Relaxed surfaces of HfSnO4 (P2/c)

Miller indices refer to the conventional cell with roughly a = 4.8 Å, b = 5.7 Å, c = 5.2 Å, beta = 90.8°. A slab's termination, or an adsorbate's site, needn't be the most stable one. Unless it was free, the lattice is the bulk crystal's, which may come from another functional.

A (11-1) slab (8 Hf, 32 O and 8 Sn atoms), relaxed in r2SCAN+rVV10:
48
Lattice="7.1794 0 0 -3.3105 6.7077 0 0 0 26.4617" pbc="T T F"
O -0.427 4.887 7.56
O 4.565 2.663 7.923
O 2.354 4.64 7.854
O 0.636 2.247 8.431
Sn 2.686 2.816 8.497
Hf 0.976 5.881 8.521
O 2.707 0.706 8.641
Hf -1.056 3.493 8.767
Sn 0.774 0.288 9.105
O 5.926 0.357 9.36
O -2.361 5.061 9.607
O 0.439 4.768 10.037
O 2.88 3.057 10.499
O 5.678 2.852 10.795
O 0.795 0.884 11.045
Sn 5.924 0.958 11.427
O 3.917 0.48 11.546
Hf 4.32 4.316 11.478
O 2.724 5.597 11.823
Hf 2.387 1.764 12.011
Sn 0.71 5.126 11.995
O -1.315 5.224 12.459
O 0.952 3.228 12.625
O 3.77 3.015 13.018
O 6.162 1.242 13.443
O 1.799 1.029 13.837
O 0.756 5.741 14.002
Hf 0.365 2.493 14.45
Sn -1.269 5.839 14.467
O 3.897 5.368 14.639
O -1.165 3.777 14.916
Sn 4.007 3.299 15.034
Hf 2.301 6.649 14.984
O 1.957 3.373 15.417
O 4.253 1.405 15.666
O -0.128 1.2 15.963
O -0.997 6.197 16.425
O 1.803 5.903 16.854
O 4.005 3.9 17.102
Sn 1.978 3.969 17.356
Hf 3.808 0.764 17.694
O 0.045 3.551 17.82
Hf -1.535 5.084 17.941
Sn 0.066 1.441 17.964
O 2.116 2.01 18.03
O 5.367 1.594 18.539
O -2.912 6.324 18.608
O -0.132 6.078 18.902

A (111) slab (8 Hf, 32 O and 8 Sn atoms), relaxed in r2SCAN+rVV10:
48
Lattice="7.0325 0 0 3.2312 6.7462 0 0 0 26.5787" pbc="T T F"
O 7.928 6.218 7.778
O 0.679 0.067 7.877
O 5.574 4.219 7.963
O 2.398 3.678 8.459
Sn 5.903 0.801 8.606
Hf 7.407 4.486 8.629
O 7.256 2.323 8.836
Sn 4.002 4.98 8.883
Hf 2.113 1.504 8.991
O 4.231 1.708 9.389
O 5.529 6.364 9.755
O 9.609 6.14 10.028
O 7.305 4.48 10.636
O 4.439 4.195 10.814
O 2.118 2.129 10.942
Hf 4.176 2.287 11.452
O 6.169 1.758 11.587
Sn 5.803 5.619 11.605
O 4.09 0.196 11.934
Sn 7.672 3.037 12.036
Hf 9.29 6.351 12.009
O 4.261 6.511 12.535
O 9.119 4.443 12.707
O 6.303 4.255 13.072
O 3.96 2.492 13.507
O 1.144 2.304 13.872
O 6.003 0.235 14.044
Sn 2.592 3.709 14.542
Hf 0.973 0.395 14.57
O 6.174 6.55 14.645
Sn 4.461 1.127 14.974
O 4.094 4.989 14.992
Hf 6.088 4.459 15.127
O 8.146 4.617 15.637
O 5.824 2.551 15.765
O 2.958 2.266 15.943
O 0.654 0.606 16.55
O 4.735 0.382 16.824
O 6.033 5.038 17.189
Hf 8.15 5.242 17.588
Sn 6.261 1.766 17.696
O 3.008 4.423 17.743
Hf 2.856 2.26 17.95
Sn 4.36 5.945 17.972
O 7.866 3.068 18.12
O 4.689 2.528 18.615
O 9.584 6.679 18.702
O 2.335 0.528 18.8

A (110) slab (6 Hf, 24 O and 6 Sn atoms), relaxed in r2SCAN+rVV10:
36
Lattice="5.2207 0 0 -0.1 7.4794 0 0 0 24.8432" pbc="T T F"
O 2.266 7.157 7.527
O 0.243 3.258 7.582
O 4.843 0.475 8.231
O 2.958 4.233 8.188
Hf 3.943 2.296 8.269
Sn 3.734 6.106 8.288
O 0.292 5.632 9.09
O 2.122 1.911 9.214
Hf 1.225 3.797 9.239
Sn 1.324 0.055 9.269
O 4.719 2.804 10.03
O 2.868 6.538 10.074
O 0.417 0.188 11.128
O 2.143 3.945 11.154
Sn 3.842 3.023 11.864
Hf 3.834 6.725 11.864
O 3.029 1.178 11.966
O 4.761 4.913 11.97
O 0.36 2.566 12.873
O 2.092 6.302 12.877
Hf 1.286 0.754 12.979
Sn 1.279 4.456 12.979
O 2.977 3.534 13.689
O 4.703 7.292 13.715
O 2.253 0.941 14.769
O 0.402 4.675 14.813
Hf 3.895 3.682 15.604
O 2.999 5.568 15.63
Sn 3.797 7.424 15.574
O 4.829 1.848 15.753
Sn 1.386 1.373 16.555
Hf 1.177 5.184 16.575
O 0.278 7.004 16.612
O 2.162 3.247 16.655
O 2.855 0.322 17.317
O 4.878 4.221 17.261

A (001) slab (4 Hf, 16 O and 4 Sn atoms), relaxed in r2SCAN+rVV10:
24
Lattice="4.8213 0 0 0 5.719 0 0 0 24.6639" pbc="T T F"
O 3.342 0.397 7.571
O 3.639 3.261 7.583
Hf 4.523 4.777 8.401
Sn 2.49 1.914 8.469
O 0.963 0.703 9.178
O 1.323 3.519 9.212
O 3.443 2.192 10.242
O 3.701 5.039 10.185
Hf 0.039 0.975 11.016
Sn 2.333 3.787 11.013
O 1.309 2.231 11.948
O 1.089 5.094 11.902
O 3.512 3.488 12.716
O 3.732 0.624 12.762
Hf 4.782 4.744 13.648
Sn 2.488 1.932 13.651
O 1.379 3.527 14.422
O 1.12 0.68 14.479
O 3.498 2.2 15.452
O 3.859 5.016 15.486
Sn 2.331 3.805 16.195
Hf 0.298 0.941 16.263
O 1.182 2.458 17.081
O 1.48 5.322 17.093

A (21-1) slab (12 Hf, 48 O and 12 Sn atoms), relaxed in r2SCAN+rVV10:
72
Lattice="7.7435 0 0 0.6366 9.1567 0 0 0 26.8989" pbc="T T F"
O 2.725 7.661 7.364
O 2.482 3.744 7.481
Hf 2.411 5.857 7.951
O 7.546 0.032 8.065
O 4.734 0.971 8.102
O 8.045 5.06 8.237
Sn 3.705 2.526 8.447
Sn 0.632 3.16 8.736
O 4.103 5.582 8.822
O 1.929 1.639 8.857
Hf 2.146 8.747 8.96
Hf 6.152 0.203 9.387
O 6.687 2.426 9.451
O 1.696 6.808 9.557
O 6.46 7.34 9.722
O 4.024 3.214 10.243
Sn 7.824 5.898 10.257
O 3.856 8.365 10.271
O 1.156 4.059 10.466
Sn 4.693 6.471 10.492
O 0.168 0.069 10.617
O 6.129 4.972 10.885
O 5.28 0.973 11.215
Hf 5.845 2.974 11.34
O 3.254 5.575 11.657
Hf 2.653 3.552 11.777
O 2.335 1.543 11.868
Sn 3.724 0.037 12.122
O 0.519 6.446 12.153
O 5.294 7.353 12.322
Sn 0.569 0.612 12.5
O 7.435 2.492 12.48
O 4.464 3.313 12.835
O 2.614 8.309 12.913
Hf 2.333 6.34 13.322
O 1.735 4.256 13.432
O 7.417 8.857 13.467
Hf 6.819 6.773 13.577
O 6.538 4.804 13.986
O 4.051 0.643 14.064
O 1.08 1.464 14.419
Sn 7.946 3.344 14.399
O 3.858 5.76 14.577
O 0.889 6.667 14.746
Sn 4.791 3.92 14.776
O 6.179 2.414 15.031
Hf 5.862 0.405 15.122
O 5.898 7.538 15.241
Hf 2.67 0.982 15.559
O 3.235 2.983 15.684
O 3.023 8.14 16.014
O 0.604 3.887 16.282
Sn 4.459 6.642 16.407
O 7.996 9.054 16.433
O 5.296 4.748 16.628
Sn 1.327 7.215 16.642
O 4.491 0.742 16.656
O 2.691 5.773 17.177
O 7.455 6.305 17.342
O 1.828 1.531 17.448
Hf 2.362 3.753 17.512
Hf 7.005 4.366 17.939
O 6.586 2.317 18.042
O 5.048 7.531 18.077
Sn 0.139 0.797 18.163
Sn 4.81 1.43 18.452
O 1.106 8.053 18.662
O 3.781 2.985 18.797
O 0.969 3.924 18.833
Hf 6.741 7.256 18.947
O 6.032 0.212 19.418
O 6.426 5.452 19.534

A (12-1) slab (10 Hf, 40 O and 10 Sn atoms), relaxed in r2SCAN+rVV10:
60
Lattice="7.1794 0 0 0.5585 9.0472 0 0 0 26.6698" pbc="T T F"
O 5.066 7.289 7.498
O 1.371 7.02 7.742
O 6.739 0.556 7.853
O 2.46 0.522 8.108
Sn 3.224 7.614 8.089
Hf 6.803 7.8 8.434
Hf 0.895 1.21 9.133
O 6.475 2.491 9.72
O 1.201 4.496 9.696
O 5.354 8.955 9.789
Sn 4.538 1.879 9.942
O 4.443 3.996 9.941
O 3.4 6.771 9.93
O 6.221 6.46 10.073
O 0.993 8.597 10.094
O 2.553 1.98 10.346
Sn 6.474 4.491 10.251
Hf 2.774 4.981 10.758
Hf 4.849 7.584 11.277
O 4.642 1.815 11.975
O 1.486 6.214 11.982
Sn 1.269 8.223 12.058
O 3.285 8.717 12.055
O 6.687 4.072 12.197
O 4.319 5.839 12.235
O 0.599 1.271 12.326
O 2.368 3.771 12.418
Sn 2.613 1.757 12.461
O 6.415 8.132 12.51
Hf 6.21 2.299 13.177
Hf 0.97 4.931 13.493
Sn 4.566 5.473 14.209
O 1.323 8.145 14.16
O 4.812 3.459 14.252
O 6.58 5.959 14.344
O 2.861 1.391 14.435
O 0.493 3.159 14.473
O 4.453 7.56 14.614
Sn 6.469 8.054 14.612
O 5.693 1.017 14.688
O 2.537 5.415 14.695
Hf 2.889 8.694 15.393
Hf 4.405 2.249 15.912
O 4.626 5.251 16.324
Sn 0.705 2.74 16.419
O 0.959 0.77 16.597
O 6.745 7.68 16.576
O 3.779 0.459 16.739
O 2.737 3.235 16.729
Sn 2.642 5.351 16.728
O 2.384 7.323 16.881
O 5.979 2.734 16.974
O 0.704 4.74 16.95
Hf 6.284 6.021 17.537
Hf 0.935 8.478 18.236
O 4.719 6.709 18.562
Sn 4.514 8.664 18.581
O 0.441 6.674 18.817
O 5.808 0.21 18.927
O 2.672 8.989 19.171

A (13-1) slab (14 Hf, 56 O and 14 Sn atoms), relaxed in r2SCAN+rVV10:
84
Lattice="7.1794 0 0 -2.7519 11.97 0 0 0 28.4872" pbc="T T F"
O 1.986 10.829 7.603
O -1.64 10.54 7.821
O -0.157 0.98 8.383
Sn 0.189 11.05 8.356
Hf 3.743 11.064 8.641
O 2.81 1.027 8.97
O 5.09 7.388 9.201
O 1.32 7.102 9.349
Sn 3.206 7.487 9.792
Hf 0.903 1.462 9.941
O 0.191 9.725 9.886
O 3.1 9.446 10.011
O 2.156 11.777 10.128
Hf -0.382 7.751 10.248
O -2.2 11.528 10.419
Sn 4.354 1.682 10.491
O 6.326 2.26 10.623
O 1.066 4.106 10.75
O 4.37 3.797 10.85
O 2.507 1.982 11.275
Sn -0.83 4.163 11.42
O 3.346 6.383 11.443
Hf 1.636 10.22 11.38
O -0.947 6.151 11.529
O -1.789 8.641 11.733
Hf 2.673 4.412 11.92
O 1.031 8.299 11.907
Sn -1.959 10.601 12.219
O 0.039 11.143 12.332
O 4.626 1.213 12.534
O 3.187 10.518 12.701
O 0.685 0.641 12.881
Hf 4.792 7.019 12.905
Sn 2.672 1.124 13.196
O -0.477 3.374 13.22
O 1.444 5.517 13.321
O 4.337 5.073 13.433
O 2.41 3.116 13.512
Hf 6.217 1.421 13.781
Sn 1.21 7.507 13.759
O 3.252 7.953 13.902
O -0.824 7.304 14.206
O -1.928 10.131 14.282
O 1.175 9.482 14.585
Hf 0.962 4.044 14.707
Sn 3.218 9.928 14.728
O 4.77 2.349 14.975
O 2.842 0.391 15.055
O 2.984 11.917 15.166
O 0.477 2.091 15.267
Sn 4.507 4.34 15.291
O -0.685 4.824 15.607
Hf -0.364 10.415 15.582
O 1.24 6.916 15.786
O 2.553 4.252 15.953
O 4.389 6.292 16.155
Sn -0.792 6.834 16.268
Hf 4.507 1.053 16.567
O 3.396 9.136 16.58
O -0.963 8.794 16.754
O 1.082 11.051 17.044
O -1.805 11.284 16.958
Sn 0.83 1.301 17.067
Hf 2.792 7.215 17.107
O 4.672 3.483 17.212
O 2.809 1.668 17.637
O 6.113 1.359 17.738
O 0.854 3.204 17.864
Sn 2.826 3.783 17.996
O -0.552 5.907 18.069
Hf 4.809 9.684 18.239
O 2.271 5.657 18.359
Hf -0.903 4.002 18.546
O 1.327 7.988 18.477
O 4.237 7.71 18.602
Sn 1.221 9.948 18.695
O 3.107 10.333 19.139
O -0.662 10.047 19.286
O 4.369 4.438 19.518
Hf 0.685 6.37 19.846
O 0.157 4.485 20.105
Sn 4.238 6.385 20.131
O -1.112 6.895 20.666
O 2.442 6.606 20.885

A (13-1) slab (20 Hf, 80 O and 20 Sn atoms), relaxed in r2SCAN+rVV10:
120
Lattice="7.1794 0 0 -2.7519 11.97 0 0 0 33.5112" pbc="T T F"
O 1.792 10.604 7.539
O -1.9 10.3 7.728
Sn -0.047 10.82 8.183
O 6.774 0.855 8.311
Hf 3.53 10.943 8.545
O 2.512 0.768 8.59
O 5.039 7.287 9.218
O 1.282 7.032 9.356
Hf 0.92 1.248 9.701
Sn 3.161 7.43 9.803
O 0.09 9.646 9.831
O 2.997 9.393 9.967
O 2.042 11.794 10.086
Hf -0.429 7.68 10.248
O -2.285 11.406 10.321
Sn 4.539 1.709 10.623
O 6.483 2.31 10.558
O 1.197 4.264 10.84
O 4.46 3.771 10.992
O 2.556 1.796 11.066
Hf 1.545 10.179 11.305
Sn -0.691 4.159 11.444
O 3.363 6.414 11.503
O -0.949 6.127 11.584
O -1.82 8.602 11.713
O 1.003 8.262 11.883
Hf 2.758 4.483 12.015
Sn -2.038 10.569 12.142
O -0.033 11.105 12.269
O 4.639 1.247 12.61
O 3.118 10.464 12.607
O 0.607 0.615 12.856
Hf 4.825 7.017 12.964
Sn 2.606 1.086 13.055
O -0.469 3.388 13.265
O 1.467 5.506 13.407
O 2.368 3.05 13.468
O 4.32 5.106 13.56
Sn 1.233 7.495 13.746
Hf 6.237 1.466 13.878
O 3.255 7.95 13.905
O -0.775 7.333 14.227
O -1.973 10.098 14.195
O 1.167 9.477 14.506
Sn 3.185 9.934 14.637
Hf 0.978 4.002 14.757
O 2.88 0.327 14.901
O 4.81 2.425 15.15
O 2.931 11.891 15.11
O 0.457 2.07 15.349
Sn 4.535 4.406 15.448
Hf -0.394 10.381 15.471
O -0.639 4.87 15.651
O 1.306 6.992 15.817
O 2.554 4.293 15.992
O 4.467 6.406 16.141
Sn -0.706 6.869 16.289
Hf 4.289 0.902 16.436
O 3.437 9.207 16.506
O -0.948 8.83 16.715
O -1.804 11.337 16.797
O 0.991 10.96 17.006
Hf 2.89 7.295 17.075
Sn 0.706 1.328 17.223
O 2.712 1.791 17.37
O 4.626 3.904 17.519
O 5.873 1.205 17.694
O 0.639 3.327 17.86
Hf 4.822 9.786 18.04
Sn 2.645 3.791 18.064
O -0.457 6.127 18.163
O 2.369 5.772 18.361
O 1.496 8.276 18.401
O 4.3 7.87 18.611
Hf 6.201 4.195 18.754
Sn 1.243 10.233 18.874
O 3.26 10.69 19.006
O 0.775 0.864 19.285
O -0.779 10.069 19.316
O 3.925 0.247 19.606
Hf 0.943 6.731 19.633
Sn 5.946 0.702 19.765
O 2.86 3.092 19.951
O 4.812 5.147 20.044
O 5.712 2.691 20.104
O 0.469 4.809 20.246
Hf 2.354 1.18 20.548
Sn 4.574 7.111 20.456
O -0.607 7.582 20.655
O 2.54 6.95 20.901
O 1.31 9.703 20.904
O 4.46 9.062 21.243
Sn -0.714 9.599 21.369
Hf 4.421 3.714 21.496
O 3.424 11.905 21.629
O -0.932 11.565 21.798
O 0.949 2.07 21.927
O 3.816 1.783 22.008
Sn 0.691 4.038 22.067
Hf 2.883 9.989 22.206
O 4.623 6.401 22.446
O 2.719 4.426 22.519
O 5.982 3.933 22.672
Sn 2.641 6.488 22.888
O 0.696 5.887 22.953
O -0.467 8.761 23.19
Hf 0.429 0.517 23.264
O 2.385 8.373 23.425
O 1.431 10.774 23.545
Sn 4.019 0.767 23.709
O 4.337 10.522 23.68
Hf -0.92 6.949 23.811
O 5.897 1.165 24.155
O 2.14 0.91 24.294
O 4.667 7.429 24.921
Hf 0.897 9.224 24.967
O 0.406 7.342 25.2
Sn 4.475 9.348 25.328
O -0.851 9.867 25.783
O 2.636 9.563 25.972

A (120) slab (10 Hf, 40 O and 10 Sn atoms), relaxed in r2SCAN+rVV10:
60
Lattice="5.2207 0 0 -0.2 11.2093 0 0 0 27.3674" pbc="T T F"
O 5.167 1.911 7.51
O 0.418 4.833 7.752
Hf 4.232 3.561 8.062
O 2.864 0.09 8.566
O 3.134 5.535 8.626
Sn 1.371 1.298 8.708
O 2.334 3.037 8.703
O 2.416 8.625 9.154
Sn 3.83 7.257 9.369
Hf 1.42 4.814 9.477
O 4.925 3.476 9.908
O 4.84 8.998 9.868
O 0.396 6.519 9.955
O 0.281 0.572 10.177
Hf 3.551 10.597 10.205
Sn 1.245 8.228 10.816
O 2.882 1.276 11.075
O 2.893 6.961 11.152
O 2.18 4.152 11.325
O 2.002 9.984 11.403
Sn 3.851 2.996 11.613
Hf 1.221 0.468 12.143
O 4.537 10.572 12.302
O 4.756 4.769 12.417
O 0.326 2.272 12.508
O 0.305 7.684 12.548
Hf 3.835 6.506 12.905
Sn 1.269 4.009 13.253
O 2.97 2.859 13.504
O 2.928 8.327 13.65
O 2.093 5.8 13.718
O 2.25 0.059 13.863
Sn 3.751 10.119 14.115
Hf 1.186 7.621 14.463
O 4.716 6.443 14.819
O 4.895 0.646 14.859
O 0.264 9.358 14.951
O 0.483 3.555 15.065
Hf 4 2.45 15.224
Sn 1.17 11.131 15.754
O 3.019 4.143 15.964
O 2.84 9.975 16.042
O 2.128 7.166 16.215
O 2.339 1.642 16.293
Sn 3.776 5.899 16.551
O 4.94 2.346 17.191
Hf 1.47 3.53 17.162
O 4.625 7.608 17.412
O 0.18 5.129 17.5
O 0.095 10.651 17.46
Hf 3.6 9.313 17.891
Sn 1.191 6.87 17.999
O 2.605 5.502 18.214
Sn 3.849 1.62 18.66
O 1.887 8.592 18.741
O 2.687 11.09 18.664
O 2.356 2.828 18.802
Hf 0.789 10.566 19.305
O 4.602 9.294 19.615
O 0.053 1.007 19.857

A (121) slab (10 Hf, 40 O and 10 Sn atoms), relaxed in r2SCAN+rVV10:
60
Lattice="7.0325 0 0 -0.5702 9.1611 0 0 0 26.7936" pbc="T T F"
O 2.239 8.658 7.584
O 5.762 8.56 7.767
O 4.623 1.933 8.12
O 0.855 1.966 8.46
Sn 0.516 9.096 8.471
Hf 3.973 9.103 8.477
Sn 6.006 2.556 9.378
Hf 2.331 2.894 9.827
O 5.675 5.617 9.823
O 2.634 0.865 9.893
O 2.467 5.073 9.953
O 6.106 0.679 10.119
O 0.411 3.716 10.081
O 0.705 7.75 10.059
O 3.65 7.91 10.15
O 4.344 3.085 10.489
Hf 0.486 5.752 10.509
Sn 4.032 6.044 10.854
Sn 2.084 8.691 11.399
O 2.202 2.776 11.884
Hf 6.067 0.07 12.038
O 5.373 7.199 12.126
O 2.387 6.808 12.163
O 4.092 0.669 12.302
O 6.193 2.225 12.374
O 0.249 5.126 12.379
O 4.343 4.847 12.538
O 1.044 0.025 12.554
Hf 4.212 2.788 12.576
Sn 0.691 3.262 13.156
Sn 5.771 5.899 13.638
Hf 2.25 6.374 14.218
O 5.418 9.136 14.24
O 2.12 4.314 14.256
O 6.213 4.036 14.414
O 0.269 6.936 14.419
O 2.37 8.492 14.492
O 4.075 2.353 14.63
O 1.089 1.962 14.668
Hf 0.395 9.091 14.756
O 4.261 6.385 14.91
Sn 4.378 0.47 15.395
Sn 2.43 3.117 15.939
Hf 5.976 3.409 16.285
O 2.119 6.076 16.305
O 2.812 1.251 16.643
O 5.758 1.411 16.734
O 6.051 5.445 16.713
O 0.356 8.482 16.674
O 3.995 4.088 16.841
O 3.828 8.296 16.901
O 0.787 3.544 16.971
Hf 4.132 6.267 16.967
Sn 0.456 6.605 17.415
Hf 2.489 0.058 18.316
Sn 5.946 0.065 18.322
O 5.607 7.196 18.333
O 1.84 7.228 18.673
O 0.7 0.601 19.026
O 4.223 0.503 19.209

A (012) slab (10 Hf, 40 O and 10 Sn atoms), relaxed in r2SCAN+rVV10:
60
Lattice="4.8213 0 0 0.1083 12.5726 0 0 0 26.6722" pbc="T T F"
O 3.439 1.209 7.528
O 0.543 4.297 7.801
O 3.735 6.757 7.833
Hf 4.577 2.587 8.349
O 1.149 9.454 8.276
Sn 2.501 8.109 8.418
O 3.646 11.063 8.701
Sn 2.571 0.145 8.998
Hf 4.72 5.578 9.175
O 1.349 1.834 9.254
O 3.429 3.858 9.353
O 1.423 6.912 9.652
Hf 0.111 10.125 9.904
O 3.627 8.546 10.015
O 1.209 11.928 10.204
O 3.666 1.303 10.326
Sn 2.332 2.95 10.737
O 0.952 4.384 10.758
O 3.736 5.954 11.062
Sn 2.465 7.469 11.421
O 1.395 9.296 11.412
O 3.843 11.136 11.532
Hf 0.021 0.307 11.75
O 1.359 1.811 12.127
O 3.507 3.325 12.356
Hf 4.822 4.872 12.509
O 1.157 6.656 12.703
O 3.569 8.488 12.83
Sn 2.507 10.296 12.813
O 1.205 11.823 13.213
O 3.724 0.75 13.459
O 1.361 4.085 13.842
Sn 2.422 2.277 13.859
O 3.772 5.916 13.969
Hf 0.107 7.7 14.163
O 1.423 9.248 14.316
O 3.571 10.762 14.545
Hf 4.909 12.265 14.922
O 1.087 1.436 15.14
O 3.535 3.277 15.26
Sn 2.465 5.103 15.251
O 1.194 6.618 15.611
O 3.978 8.189 15.914
Sn 2.598 9.622 15.936
O 1.264 11.27 16.346
O 3.721 0.645 16.469
O 1.303 4.027 16.657
Hf 4.819 2.448 16.769
O 3.507 5.661 17.02
O 1.5 8.715 17.319
O 3.58 10.739 17.418
Hf 0.209 6.994 17.497
Sn 2.359 12.427 17.674
O 1.284 1.509 17.972
Sn 2.429 4.464 18.255
Hf 0.353 9.986 18.323
O 3.78 3.119 18.396
O 1.195 5.815 18.839
O 4.387 8.276 18.871
O 1.49 11.363 19.144
